Relaxed structures from a DFT study of these cases:
- the reaction N-H* + Hf(NMe2)4 → N-Hf(NMe2)3* + HNMe2 (Hf(NMe2)4 = tetrakis(dimethylamido)hafnium) at a full inhibitor layer of methanesulfonic acid (bound by MeSO3H + NH2* → CH3SO3* + NH3; 3.4 per nm²), less one molecule per cell, on amorphous Si3N4 with 4.3 NH2 and 4.3 NH per nm²
- tetrakis(dimethylamido)hafnium adsorbed on a full inhibitor layer of methanesulfonic acid (bound by MeSO3H + NH2* → CH3SO3* + NH3; 3.4 per nm²), less one molecule per cell, on amorphous Si3N4 with 4.3 NH2 and 4.3 NH per nm²
- the reaction [CH3O3S]* + Hf(NMe2)4 → NMe2* + [CH3O3S]Hf(NMe2)3 (Hf(NMe2)4 = tetrakis(dimethylamido)hafnium) at a full inhibitor layer of methanesulfonic acid (bound by MeSO3H + NH2* → CH3SO3* + NH3; 3.4 per nm²), less one molecule per cell, on amorphous Si3N4 with 4.3 NH2 and 4.3 NH per nm²
- the reaction [CH3O3S]* + Hf(NMe2)4 → NMe2* + [CH3O3S]Hf(NMe2)3 (Hf(NMe2)4 = tetrakis(dimethylamido)hafnium) at a full inhibitor layer of methanesulfonic acid (bound by MeSO3H + NH2* → CH3SO3* + NH3; 3.4 per nm²) on amorphous Si3N4 with 4.3 NH2 and 4.3 NH per nm²
- the reaction N-H* + Hf(NMe2)4 → N-Hf(NMe2)3* + HNMe2 (Hf(NMe2)4 = tetrakis(dimethylamido)hafnium) at a full inhibitor layer of methanesulfonic acid (bound by MeSO3H + NH2* → CH3SO3* + NH3; 3.4 per nm²) on amorphous Si3N4 with 4.3 NH2 and 4.3 NH per nm²
- tetrakis(dimethylamido)hafnium adsorbed on a full inhibitor layer of methanesulfonic acid (bound by MeSO3H + NH2* → CH3SO3* + NH3; 3.4 per nm²) on amorphous Si3N4 with 4.3 NH2 and 4.3 NH per nm²

They can include metastable forms and reference structures, such as a clean host or a free molecule. Learned potentials proposed many of the starting structures, and made any amorphous part.

A slab (C12H56HfN46O12S4Si31), relaxed in r2SCAN+rVV10 with the first 39 atoms held:
162
Lattice="10.7284 0 0 0.5929 10.8538 0 0 0 30" pbc="T T F"
H 2.188 4.547 6
H 5.754 2.33 6.18
H 10.494 4.261 6.169
H 3.997 7.335 6.398
H 6.981 8.052 6.418
H 3.483 2.948 6.589
H 6.258 10.457 6.727
H 5.228 4.859 6.786
Si 1.007 4.577 6.898
H 1.956 8.568 7.009
H 10.335 1.802 7.178
N 3.734 6.919 7.282
Si 5.192 1.868 7.478
N 3.711 2.662 7.536
N 8.811 6.255 7.483
H 2.967 10.382 7.474
N 5.474 0.144 7.553
H 8.732 0.884 7.606
H 11.187 8.916 7.608
N 0.959 6.191 7.706
Si 7.428 7.49 7.714
N 8.138 0.096 7.828
Si 4.791 5.75 7.882
Si 2.231 7.385 7.867
N 10.335 8.554 8.019
N 1.193 3.546 8.275
Si 10.277 6.88 8.401
N 3.258 10.443 8.433
Si 10.619 2.415 8.501
N 6.178 6.616 8.522
Si 6.697 0.455 8.707
N 6.376 2.136 8.839
Si 2.889 3.427 8.774
Si 9.291 9.658 8.783
Si 8.696 4.95 8.914
N 7.897 8.588 8.904
N 9.094 3.269 8.985
N 3.942 4.813 9.137
N 2.371 7.853 9.543
Si 2.262 0.796 9.613
N 0.539 1.14 9.557
Si 3.487 9.259 9.635
Si 7.498 3.032 9.831
N 9.803 5.954 9.784
N 7.274 4.741 9.889
N 3.075 2.268 10.002
N 4.983 8.637 10.029
Si 6.641 8.918 10.043
Si 6.421 6.199 10.213
N 7.103 10.532 10.348
N 9.634 10.523 10.319
Si 3.932 5.093 10.829
N 3.422 10.564 10.803
Si 10.52 0.266 10.887
Si 1.961 7.072 11.1
N 7.056 7.58 11.086
N 5.011 6.291 11.233
N 2.302 5.34 11.289
N 7.775 2.461 11.45
Si 10.035 5.752 11.45
Si 8.42 10.337 11.527
Si 3.664 2.454 11.621
N 4.655 3.797 11.633
Si 4.695 7.939 11.644
N 0.961 9.684 11.59
N 11.102 7.064 11.727
N 10.52 4.112 11.822
N 3.029 7.995 12.132
N 4.747 1.259 12.191
Si 4.382 10.698 12.249
N 10.491 1.36 12.262
Si 9.422 2.769 12.314
Si 1.437 4.236 12.327
Si 10.643 8.577 12.423
N 8.954 8.862 12.385
Si 6.447 1.742 12.475
N 8.743 6.025 12.532
Si 7.939 7.498 12.512
N 2.22 2.708 12.579
H 4.911 4.108 12.566
N 5.273 9.273 12.607
Si 2.132 9.355 12.826
N 7.376 0.394 12.903
Si 1.287 1.376 13.174
H 8.53 5.293 13.205
N 2.931 10.829 13.297
H 5.534 9.207 13.588
O 6.256 2.828 13.744
H 7.885 10.758 13.785
N 9.033 3.239 13.914
O 1.298 4.925 13.884
O 7.045 7.434 13.932
N 0.868 8.79 13.855
O 3.707 5.317 14.131
H 9.821 3.635 14.416
H 8.568 2.57 14.521
H 1.034 8.049 14.527
O 0.907 1.805 14.753
S 2.456 5.409 14.842
H 9.289 8.953 15.112
O 6.553 9.435 15.227
S 5.953 2.513 15.269
O 4.596 2.064 15.397
H 5.418 4.794 15.448
O 2.069 6.683 15.377
S 7.09 8.106 15.366
O 9.773 0.362 15.469
H 7.158 4.461 15.701
H 9.255 7.235 15.676
O 7.008 1.671 15.757
H 2.683 3.266 15.76
C 8.802 8.224 15.758
H 2.177 10.052 15.809
S 0.19 1.068 15.94
C 6.143 4.133 15.916
C 2.419 4.248 16.144
H 10.015 5.171 16.336
O 6.456 7.186 16.254
H 1.44 4.261 16.632
C 2.006 10.826 16.552
H 2.316 0.546 16.759
H 3.18 4.592 16.844
H 8.839 8.568 16.791
O 10.717 2.12 16.911
H 9.042 3.849 17.003
H 5.987 4.067 16.992
C 9.555 4.776 17.267
H 1.596 10.41 17.472
H 8.788 5.509 17.57
H 8.457 1.376 17.743
H 0.906 6.333 17.945
N 10.526 4.558 18.31
H 4.002 2.671 18.367
H 9.154 10.595 18.4
C 8.501 0.81 18.672
C 0.359 5.819 18.754
H 3.271 0.267 18.952
H 2.991 3.98 19.02
H 10.305 6.512 19.104
H 7.539 0.944 19.193
Hf 0.24 2.744 19.243
C 3.313 2.947 19.183
N 2.173 2.061 19.257
N 9.614 1.216 19.5
H 1.05 5.66 19.585
C 2.573 0.732 19.667
H 1.703 0.076 19.761
H 3.897 2.935 20.116
H 3.086 0.745 20.642
H 10.29 10.261 20.598
C 9.603 0.494 20.758
H 9.149 4.376 20.826
N 0.304 3.491 21.143
H 8.668 0.657 21.316
H 10.429 0.809 21.4
C 9.884 4.232 21.625
H 2.135 2.743 21.828
H 10.168 5.23 21.994
C 1.272 3.3 22.196
H 9.378 3.711 22.453
H 1.632 4.26 22.598
H 0.848 2.743 23.048

A slab (C12H56HfN46O12S4Si31), relaxed in r2SCAN+rVV10 with the first 39 atoms held:
162
Lattice="10.7284 0 0 0.5929 10.8538 0 0 0 30" pbc="T T F"
H 2.188 4.547 6
H 5.754 2.33 6.18
H 10.494 4.261 6.169
H 3.997 7.335 6.398
H 6.981 8.052 6.418
H 3.483 2.948 6.589
H 6.258 10.457 6.727
H 5.228 4.859 6.786
Si 1.007 4.577 6.898
H 1.956 8.568 7.009
H 10.335 1.802 7.178
N 3.734 6.919 7.282
Si 5.192 1.868 7.478
N 3.711 2.662 7.536
N 8.811 6.255 7.483
H 2.967 10.382 7.474
N 5.474 0.144 7.553
H 8.732 0.884 7.606
H 11.187 8.916 7.608
N 0.959 6.191 7.706
Si 7.428 7.49 7.714
N 8.138 0.096 7.828
Si 4.791 5.75 7.882
Si 2.231 7.385 7.867
N 10.335 8.554 8.019
N 1.193 3.546 8.275
Si 10.277 6.88 8.401
N 3.258 10.443 8.433
Si 10.619 2.415 8.501
N 6.178 6.616 8.522
Si 6.697 0.455 8.707
N 6.376 2.136 8.839
Si 2.889 3.427 8.774
Si 9.291 9.658 8.783
Si 8.696 4.95 8.914
N 7.897 8.588 8.904
N 9.094 3.269 8.985
N 3.942 4.813 9.137
N 2.371 7.853 9.543
Si 2.263 0.797 9.616
N 0.541 1.139 9.558
Si 3.481 9.261 9.638
Si 7.496 3.036 9.829
N 9.802 5.955 9.78
N 7.268 4.742 9.875
N 3.078 2.269 10.002
N 4.979 8.641 10.032
Si 6.636 8.924 10.039
Si 6.422 6.199 10.214
N 9.641 10.516 10.311
N 7.106 10.535 10.353
Si 3.937 5.082 10.83
N 3.422 10.563 10.808
Si 10.521 0.261 10.888
Si 1.967 7.063 11.101
N 7.033 7.595 11.095
N 5.012 6.284 11.233
N 2.312 5.333 11.291
N 7.768 2.477 11.449
Si 10.03 5.746 11.44
Si 8.43 10.314 11.52
Si 3.659 2.449 11.626
N 4.654 3.79 11.646
Si 4.697 7.933 11.64
N 0.966 9.682 11.6
N 11.108 7.047 11.728
N 10.525 4.114 11.819
N 3.031 7.988 12.135
N 4.744 1.25 12.189
N 10.479 1.358 12.257
Si 9.421 2.78 12.305
Si 1.441 4.234 12.33
Si 4.374 10.694 12.263
Si 10.655 8.56 12.417
N 8.976 8.843 12.355
Si 6.446 1.731 12.462
N 8.687 5.99 12.463
Si 7.947 7.493 12.498
N 2.213 2.7 12.58
H 4.903 4.102 12.582
N 5.264 9.262 12.626
Si 2.132 9.346 12.84
N 7.333 0.347 12.878
Si 1.272 1.375 13.183
H 8.62 5.36 13.258
N 2.926 10.825 13.31
H 5.515 9.124 13.597
H 7.658 0.135 13.811
O 6.263 2.784 13.762
N 9.031 3.245 13.903
O 1.306 4.944 13.87
N 0.865 8.768 13.862
O 7.091 7.558 13.968
O 3.718 5.152 14.308
H 9.792 3.687 14.405
H 8.592 2.568 14.515
H 1.02 8.015 14.525
O 0.877 1.81 14.748
S 2.424 5.349 14.91
H 9.18 9.224 14.944
O 9.623 0.45 15.269
S 5.926 2.419 15.267
O 8.859 6.477 15.284
O 4.521 2.161 15.397
O 2.101 6.657 15.405
S 7.781 7.414 15.395
O 6.845 1.389 15.674
H 5.676 4.708 15.662
C 8.413 9.019 15.687
H 7.604 9.747 15.663
H 7.39 4.174 15.757
S 10.705 1.164 15.877
H 2.531 3.229 15.883
H 1.903 10.096 15.897
C 6.359 3.941 16.021
C 2.143 4.194 16.194
O 6.699 7.124 16.309
H 1.075 4.155 16.396
C 1.094 0.026 16.621
H 8.857 9.002 16.679
H 5.664 10.27 16.652
O 10.413 2.226 16.792
H 1.996 0.563 16.908
H 6.26 3.811 17.098
H 2.677 4.568 17.064
H 9.861 5.275 17.207
H 4.862 8.801 17.242
H 4.529 6.357 17.331
H 10.743 7.653 17.408
H 1.181 10.47 17.495
C 5.411 9.693 17.558
H 4.408 4.701 17.947
H 7.084 0.271 17.987
H 4.715 10.323 18.137
C 9.406 5.442 18.194
C 4.534 5.756 18.244
H 8.521 4.802 18.258
N 6.574 9.343 18.341
N 9.054 6.833 18.394
C 10.226 7.674 18.383
H 9.962 8.714 18.611
H 3.638 6.023 18.833
C 7.271 10.524 18.814
Hf 7.149 7.437 18.853
H 10.125 5.094 18.954
N 5.755 5.923 18.988
H 10.963 7.358 19.139
H 6.011 0.328 19.395
H 8.096 10.24 19.473
H 5.775 3.949 19.755
C 5.802 4.996 20.102
H 6.717 5.131 20.684
H 4.95 5.127 20.787
N 7.535 7.794 20.824
H 9.344 6.763 21.033
H 5.748 8.888 21.001
C 8.619 7.304 21.642
C 6.558 8.503 21.626
H 7.009 9.361 22.15
H 9.146 8.125 22.155
H 8.261 6.621 22.43
H 6.112 7.855 22.396

A slab (C12H56HfN46O12S4Si31), relaxed in r2SCAN+rVV10 with the first 39 atoms held:
162
Lattice="10.7284 0 0 0.5929 10.8538 0 0 0 30" pbc="T T F"
H 2.188 4.547 6
H 5.754 2.33 6.18
H 10.494 4.261 6.169
H 3.997 7.335 6.398
H 6.981 8.052 6.418
H 3.483 2.948 6.589
H 6.258 10.457 6.727
H 5.228 4.859 6.786
Si 1.007 4.577 6.898
H 1.956 8.568 7.009
H 10.335 1.802 7.178
N 3.734 6.919 7.282
Si 5.192 1.868 7.478
N 3.711 2.662 7.536
N 8.811 6.255 7.483
H 2.967 10.382 7.474
N 5.474 0.144 7.553
H 8.732 0.884 7.606
H 11.187 8.916 7.608
N 0.959 6.191 7.706
Si 7.428 7.49 7.714
N 8.138 0.096 7.828
Si 4.791 5.75 7.882
Si 2.231 7.385 7.867
N 10.335 8.554 8.019
N 1.193 3.546 8.275
Si 10.277 6.88 8.401
N 3.258 10.443 8.433
Si 10.619 2.415 8.501
N 6.178 6.616 8.522
Si 6.697 0.455 8.707
N 6.376 2.136 8.839
Si 2.889 3.427 8.774
Si 9.291 9.658 8.783
Si 8.696 4.95 8.914
N 7.897 8.588 8.904
N 9.094 3.269 8.985
N 3.942 4.813 9.137
N 2.371 7.853 9.543
Si 2.262 0.797 9.613
N 0.541 1.141 9.558
Si 3.481 9.261 9.637
Si 7.494 3.036 9.833
N 9.801 5.954 9.788
N 7.27 4.743 9.881
N 3.079 2.268 9.999
N 4.979 8.643 10.032
Si 6.637 8.921 10.038
Si 6.422 6.2 10.213
N 7.107 10.533 10.35
N 9.642 10.521 10.31
Si 3.937 5.084 10.831
N 3.417 10.564 10.805
Si 10.521 0.265 10.889
Si 1.964 7.063 11.101
N 7.045 7.588 11.082
N 5.012 6.288 11.23
N 2.309 5.333 11.291
N 7.765 2.479 11.459
Si 10.028 5.752 11.456
Si 8.431 10.317 11.517
Si 3.665 2.45 11.619
N 4.662 3.789 11.64
Si 4.694 7.934 11.639
N 0.962 9.683 11.597
N 11.108 7.053 11.736
N 10.523 4.12 11.848
N 3.028 7.988 12.133
N 4.748 1.248 12.173
N 10.485 1.359 12.264
Si 9.422 2.776 12.324
Si 1.447 4.237 12.342
Si 4.374 10.696 12.253
Si 10.648 8.567 12.421
N 8.969 8.851 12.364
Si 6.447 1.727 12.466
N 8.712 6.017 12.513
Si 7.937 7.502 12.5
N 2.219 2.701 12.575
H 4.897 4.107 12.579
N 5.261 9.268 12.617
Si 2.131 9.348 12.832
N 7.361 0.363 12.878
Si 1.284 1.375 13.177
H 8.587 5.364 13.282
N 2.928 10.825 13.304
H 5.476 9.119 13.595
H 7.536 0.029 13.814
O 6.246 2.734 13.806
N 9.022 3.224 13.922
O 1.353 4.928 13.9
O 6.998 7.59 13.893
N 0.863 8.78 13.862
O 3.784 5.22 14.143
H 9.759 3.692 14.435
H 8.573 2.546 14.525
H 1.033 8.024 14.518
O 0.903 1.807 14.756
S 2.536 5.398 14.842
O 4.376 1.96 15.225
S 5.78 2.258 15.244
O 2.207 6.707 15.325
H 9.113 8.847 15.294
O 8.24 6.145 15.438
S 7.35 7.271 15.409
O 9.664 0.499 15.46
O 6.677 1.22 15.677
H 5.466 4.527 15.727
H 2.701 3.286 15.837
H 7.567 9.584 15.846
H 1.951 9.999 15.755
S 0.134 1.114 15.934
C 8.224 8.717 15.913
H 7.141 3.994 16.036
C 6.089 3.735 16.139
O 6.098 7.198 16.092
C 2.447 4.283 16.185
C 1.856 10.765 16.52
H 2.207 0.405 16.74
H 1.462 4.322 16.65
O 10.74 2.169 16.917
H 3.196 4.645 16.891
H 10.422 5.581 16.881
H 8.513 8.549 16.95
H 5.837 3.526 17.178
H 9.372 4.194 17.195
H 1.414 10.36 17.43
H 8.397 1.893 17.67
C 9.931 4.997 17.68
H 8.09 0.221 18.121
H 3.939 1.849 18.127
H 9.197 5.676 18.144
C 8.26 1.232 18.526
H 1.45 6.146 18.548
N 10.871 4.479 18.645
H 3.206 3.331 18.777
H 3.483 10.478 18.896
H 7.328 1.527 19.038
C 3.379 2.27 18.981
N 2.128 1.585 19.206
Hf 0.304 2.526 19.32
C 0.861 5.565 19.28
N 9.395 1.276 19.42
C 2.343 0.224 19.642
H 10.906 6.275 19.772
H 1.982 10.576 19.835
H 4.043 2.208 19.859
H 1.545 5.185 20.043
H 9.646 10.217 20.268
H 2.933 0.18 20.571
C 9.171 0.417 20.567
H 8.256 0.698 21.113
H 9.324 3.872 21.207
H 10.006 0.48 21.268
N 0.487 2.953 21.308
H 2.36 2.152 21.77
C 10.115 3.657 21.934
C 1.538 2.678 22.255
H 10.438 4.617 22.366
H 9.664 3.069 22.749
H 1.941 3.604 22.699
H 1.183 2.058 23.094

A slab (C4H32N42O12S4Si31), relaxed in r2SCAN+rVV10 with the first 39 atoms held:
125
Lattice="10.7284 0 0 0.5929 10.8538 0 0 0 25" pbc="T T F"
H 2.188 4.547 6
H 5.754 2.33 6.18
H 10.494 4.261 6.169
H 3.997 7.335 6.398
H 6.981 8.052 6.418
H 3.483 2.948 6.589
H 6.258 10.457 6.727
H 5.228 4.859 6.786
Si 1.007 4.577 6.898
H 1.956 8.568 7.009
H 10.335 1.802 7.179
N 3.734 6.919 7.282
Si 5.192 1.868 7.478
N 3.711 2.662 7.536
N 8.811 6.255 7.483
H 2.967 10.382 7.474
N 5.474 0.144 7.553
H 8.732 0.884 7.606
H 11.187 8.916 7.608
N 0.959 6.191 7.706
Si 7.428 7.49 7.714
N 8.138 0.096 7.828
Si 4.791 5.75 7.882
Si 2.231 7.385 7.867
N 10.335 8.554 8.019
N 1.193 3.546 8.275
Si 10.277 6.88 8.401
N 3.258 10.443 8.433
Si 10.619 2.415 8.501
N 6.178 6.616 8.522
Si 6.697 0.455 8.707
N 6.376 2.136 8.839
Si 2.889 3.427 8.774
Si 9.291 9.658 8.783
Si 8.696 4.95 8.914
N 7.897 8.588 8.904
N 9.094 3.269 8.985
N 3.942 4.813 9.137
N 2.371 7.853 9.543
Si 2.261 0.796 9.614
N 0.539 1.139 9.558
Si 3.482 9.261 9.637
Si 7.494 3.036 9.831
N 9.801 5.955 9.785
N 7.27 4.743 9.88
N 3.077 2.267 9.999
N 4.98 8.643 10.033
Si 6.638 8.921 10.04
Si 6.423 6.201 10.213
N 9.641 10.513 10.312
N 7.107 10.533 10.354
Si 3.938 5.085 10.829
N 3.416 10.563 10.807
Si 10.519 0.262 10.889
Si 1.965 7.065 11.1
N 7.046 7.589 11.086
N 5.013 6.287 11.232
N 2.311 5.334 11.29
N 7.763 2.478 11.454
Si 10.03 5.751 11.451
Si 8.431 10.31 11.521
Si 3.663 2.449 11.619
N 4.659 3.789 11.639
Si 4.693 7.935 11.64
N 0.962 9.685 11.607
N 11.109 7.052 11.731
N 10.525 4.118 11.831
N 3.028 7.989 12.134
N 4.745 1.249 12.178
N 10.477 1.362 12.257
Si 9.418 2.78 12.311
Si 1.444 4.234 12.329
Si 4.371 10.696 12.258
Si 10.652 8.563 12.426
N 8.973 8.846 12.369
Si 6.446 1.723 12.461
N 8.713 6.01 12.505
Si 7.942 7.497 12.502
N 2.216 2.7 12.572
H 4.901 4.102 12.577
N 5.259 9.267 12.621
Si 2.131 9.348 12.841
N 7.34 0.347 12.879
Si 1.273 1.378 13.178
H 8.592 5.347 13.267
N 2.924 10.829 13.308
H 5.488 9.12 13.595
H 7.648 0.111 13.812
O 6.258 2.748 13.788
N 9.016 3.253 13.903
O 1.336 4.931 13.885
O 7.014 7.564 13.906
N 0.868 8.768 13.868
O 3.762 5.17 14.201
H 9.77 3.692 14.417
H 8.547 2.596 14.513
H 1.037 8.011 14.522
O 0.873 1.824 14.739
S 2.497 5.366 14.86
H 9.081 9.019 15.205
O 9.631 0.45 15.303
O 4.43 2.019 15.28
S 5.831 2.328 15.253
O 2.182 6.672 15.36
S 7.434 7.339 15.422
O 8.412 6.289 15.479
O 6.751 1.319 15.707
H 5.509 4.612 15.652
H 7.492 9.681 15.725
H 2.616 3.241 15.831
C 8.205 8.866 15.835
S 10.725 1.17 15.882
H 1.922 10.101 15.872
H 7.198 4.099 15.953
C 6.148 3.841 16.079
O 6.209 7.202 16.145
C 2.323 4.226 16.181
H 1.291 4.241 16.524
C 1.137 0.035 16.597
O 10.456 2.231 16.805
H 2.049 0.572 16.85
H 8.509 8.78 16.878
H 2.996 4.577 16.963
H 5.916 3.674 17.13
H 1.251 10.487 17.488

A slab (C4H32N42O12S4Si31), relaxed in r2SCAN+rVV10 with the first 39 atoms held:
125
Lattice="10.7284 0 0 0.5929 10.8538 0 0 0 25" pbc="T T F"
H 2.188 4.547 6
H 5.754 2.33 6.18
H 10.494 4.261 6.169
H 3.997 7.335 6.398
H 6.981 8.052 6.418
H 3.483 2.948 6.589
H 6.258 10.457 6.727
H 5.228 4.859 6.786
Si 1.007 4.577 6.898
H 1.956 8.568 7.009
H 10.335 1.802 7.179
N 3.734 6.919 7.282
Si 5.192 1.868 7.478
N 3.711 2.662 7.536
N 8.811 6.255 7.483
H 2.967 10.382 7.474
N 5.474 0.144 7.553
H 8.732 0.884 7.606
H 11.187 8.916 7.608
N 0.959 6.191 7.706
Si 7.428 7.49 7.714
N 8.138 0.096 7.828
Si 4.791 5.75 7.882
Si 2.231 7.385 7.867
N 10.335 8.554 8.019
N 1.193 3.546 8.275
Si 10.277 6.88 8.401
N 3.258 10.443 8.433
Si 10.619 2.415 8.501
N 6.178 6.616 8.522
Si 6.697 0.455 8.707
N 6.376 2.136 8.839
Si 2.889 3.427 8.774
Si 9.291 9.658 8.783
Si 8.696 4.95 8.914
N 7.897 8.588 8.904
N 9.094 3.269 8.985
N 3.942 4.813 9.137
N 2.371 7.853 9.543
Si 2.262 0.797 9.613
N 0.539 1.139 9.556
Si 3.486 9.26 9.637
Si 7.497 3.033 9.831
N 9.803 5.953 9.784
N 7.274 4.742 9.89
N 3.076 2.269 10.001
N 4.982 8.638 10.031
Si 6.64 8.919 10.043
Si 6.42 6.199 10.212
N 7.105 10.533 10.348
N 9.637 10.518 10.32
Si 3.933 5.092 10.829
N 3.419 10.565 10.805
Si 10.521 0.265 10.889
Si 1.963 7.074 11.102
N 7.054 7.581 11.084
N 5.011 6.292 11.234
N 2.306 5.342 11.294
N 7.773 2.462 11.449
Si 10.039 5.751 11.449
Si 8.423 10.334 11.528
Si 3.665 2.454 11.62
N 4.657 3.797 11.635
Si 4.697 7.94 11.645
N 0.962 9.685 11.599
N 11.103 7.064 11.727
N 10.524 4.112 11.823
N 3.03 7.997 12.134
N 4.747 1.258 12.192
N 10.49 1.361 12.259
Si 9.421 2.768 12.312
Si 1.441 4.233 12.327
Si 4.378 10.7 12.254
Si 10.645 8.575 12.427
N 8.956 8.858 12.389
Si 6.449 1.739 12.475
N 8.746 6.023 12.531
Si 7.94 7.495 12.507
N 2.223 2.708 12.577
H 4.911 4.106 12.569
N 5.272 9.275 12.61
Si 2.132 9.356 12.835
N 7.377 0.392 12.901
Si 1.283 1.382 13.183
H 8.523 5.284 13.194
N 2.929 10.832 13.305
H 5.538 9.207 13.589
O 6.259 2.817 13.752
H 7.905 10.765 13.791
N 9.025 3.246 13.91
O 1.307 4.922 13.888
O 7.034 7.423 13.922
N 0.871 8.779 13.861
O 3.712 5.318 14.184
H 9.828 3.609 14.411
H 8.563 2.567 14.51
H 1.039 8.039 14.533
O 0.891 1.845 14.738
S 2.447 5.391 14.869
H 9.319 8.891 15.116
O 6.6 9.421 15.241
S 5.949 2.481 15.272
O 9.75 0.395 15.441
O 4.58 2.069 15.39
O 2.039 6.648 15.428
S 7.104 8.079 15.359
H 5.481 4.778 15.483
H 9.253 7.15 15.595
O 6.979 1.605 15.75
C 8.825 8.143 15.734
H 2.739 3.245 15.754
H 7.207 4.381 15.758
S 0.113 1.168 15.944
C 6.178 4.084 15.948
H 2.109 10.147 15.895
C 2.388 4.195 16.146
O 6.459 7.166 16.247
H 1.37 4.124 16.522
C 1.35 0.1 16.605
H 2.262 0.673 16.767
H 8.885 8.438 16.782
O 10.589 2.238 16.862
H 3.062 4.561 16.921
H 6 4.002 17.019
H 1.55 10.569 17.545

A slab (C4H32N42O12S4Si31), relaxed in r2SCAN+rVV10 with the first 39 atoms held:
125
Lattice="10.7284 0 0 0.5929 10.8538 0 0 0 25" pbc="T T F"
H 2.188 4.547 6
H 5.754 2.33 6.18
H 10.494 4.261 6.169
H 3.997 7.335 6.398
H 6.981 8.052 6.418
H 3.483 2.948 6.589
H 6.258 10.457 6.727
H 5.228 4.859 6.786
Si 1.007 4.577 6.898
H 1.956 8.568 7.009
H 10.335 1.802 7.179
N 3.734 6.919 7.282
Si 5.192 1.868 7.478
N 3.711 2.662 7.536
N 8.811 6.255 7.483
H 2.967 10.382 7.474
N 5.474 0.144 7.553
H 8.732 0.884 7.606
H 11.187 8.916 7.608
N 0.959 6.191 7.706
Si 7.428 7.49 7.714
N 8.138 0.096 7.828
Si 4.791 5.75 7.882
Si 2.231 7.385 7.867
N 10.335 8.554 8.019
N 1.193 3.546 8.275
Si 10.277 6.88 8.401
N 3.258 10.443 8.433
Si 10.619 2.415 8.501
N 6.178 6.616 8.522
Si 6.697 0.455 8.707
N 6.376 2.136 8.839
Si 2.889 3.427 8.774
Si 9.291 9.658 8.783
Si 8.696 4.95 8.914
N 7.897 8.588 8.904
N 9.094 3.269 8.985
N 3.942 4.813 9.137
N 2.371 7.853 9.543
Si 2.261 0.796 9.614
N 0.539 1.139 9.558
Si 3.482 9.261 9.637
Si 7.495 3.036 9.831
N 9.801 5.955 9.785
N 7.27 4.743 9.881
N 3.077 2.267 10
N 4.98 8.642 10.032
Si 6.638 8.922 10.04
Si 6.423 6.2 10.213
N 9.641 10.513 10.312
N 7.108 10.533 10.353
Si 3.938 5.085 10.829
N 3.417 10.563 10.807
Si 10.519 0.262 10.889
Si 1.965 7.065 11.101
N 7.046 7.589 11.086
N 5.013 6.288 11.232
N 2.311 5.335 11.291
N 7.763 2.478 11.454
Si 10.03 5.751 11.45
Si 8.431 10.31 11.522
Si 3.663 2.45 11.62
N 4.659 3.79 11.64
Si 4.693 7.935 11.64
N 0.961 9.685 11.607
N 11.109 7.052 11.731
N 10.525 4.118 11.83
N 3.029 7.989 12.134
N 4.745 1.249 12.179
N 10.477 1.362 12.257
Si 9.418 2.78 12.311
Si 1.444 4.234 12.329
Si 4.371 10.697 12.258
Si 10.652 8.563 12.427
N 8.973 8.845 12.369
Si 6.446 1.722 12.46
N 8.714 6.01 12.505
Si 7.942 7.496 12.502
N 2.216 2.7 12.573
H 4.902 4.104 12.577
N 5.259 9.268 12.62
Si 2.131 9.348 12.841
N 7.34 0.347 12.879
Si 1.272 1.378 13.178
H 8.594 5.346 13.267
N 2.924 10.829 13.308
H 5.502 9.123 13.591
H 7.641 0.105 13.813
O 6.26 2.745 13.789
N 9.016 3.255 13.902
O 1.332 4.931 13.885
O 7.013 7.565 13.905
N 0.869 8.768 13.868
O 3.756 5.184 14.202
H 9.771 3.692 14.417
H 8.541 2.604 14.513
H 1.036 8.015 14.526
O 0.872 1.825 14.74
S 2.49 5.367 14.863
H 9.08 9.014 15.224
O 9.635 0.442 15.306
O 4.429 2.007 15.274
S 5.829 2.323 15.253
O 2.166 6.667 15.371
S 7.429 7.334 15.422
O 8.408 6.284 15.477
H 5.497 4.607 15.64
O 6.753 1.32 15.711
H 7.484 9.676 15.727
H 2.632 3.237 15.82
C 8.197 8.86 15.844
S 10.724 1.171 15.883
H 1.952 10.123 15.875
H 7.184 4.1 15.962
C 6.133 3.84 16.078
O 6.202 7.193 16.141
C 2.325 4.217 16.176
H 1.291 4.216 16.515
C 1.142 0.047 16.605
O 10.448 2.235 16.801
H 2.041 0.595 16.879
H 8.488 8.773 16.89
H 2.989 4.57 16.964
H 5.889 3.677 17.126
H 1.249 10.481 17.484
